Relaxed crystal structures

PbAuO2 (P-1), relaxed in r2SCAN:
{"group": "P-1", "cell": {"a": 3.655, "b": 5.569, "c": 6.856, "alpha": 88.29, "beta": 83.51, "gamma": 89.28}, "sites": [["Pb", "2i", 0.3083, 0.4983, 0.2597], ["Au", "1a", 0, 0, 0], ["Au", "1b", 0, 0, 0.5], ["O", "2i", 0.1261, 0.8268, 0.747], ["O", "2i", 0.2182, 0.3136, 0.5632]]}

Pb4RhSb3O13 (R3m), relaxed in r2SCAN:
{"group": "R3m", "cell": {"a": 7.477, "c": 18.004}, "sites": [["Pb", "3a", 0, 0, 0], ["Pb", "9b", 0.1645, 0.8355, 0.8365], ["Rh", "3a", 0, 0, 0.5015], ["Sb", "9b", 0.1662, 0.8338, 0.3354], ["O", "3a", 0, 0, 0.1257], ["O", "9b", 0.1312, 0.8688, 0.691], ["O", "9b", 0.1342, 0.8658, 0.4418], ["O", "9b", 0.1964, 0.8036, 0.2281], ["O", "9b", 0.2033, 0.7967, 0.9807]]}

Pb2PtO4 (Pbam), relaxed in r2SCAN:
{"group": "Pbam", "cell": {"a": 8.065, "b": 9.086, "c": 6.311}, "sites": [["Pb", "4g", 0.114, 0.3277, 0], ["Pb", "4h", 0.1419, 0.6542, 0.5], ["Pt", "4e", 0, 0, 0.2508], ["O", "4g", 0.1058, 0.8948, 0], ["O", "4h", 0.124, 0.91, 0.5], ["O", "8i", 0.1675, 0.1649, 0.2498]]}

Ag2PbO2 (C2/c), relaxed in r2SCAN:
{"group": "C2/c", "cell": {"a": 8.67, "b": 8.904, "c": 6.533, "beta": 135.53}, "sites": [["Pb", "4e", 0, 0.3689, 0.25], ["Ag", "4a", 0, 0, 0], ["Ag", "4c", 0.25, 0.25, 0], ["O", "8f", 0.1795, 0.195, 0.2381]]}
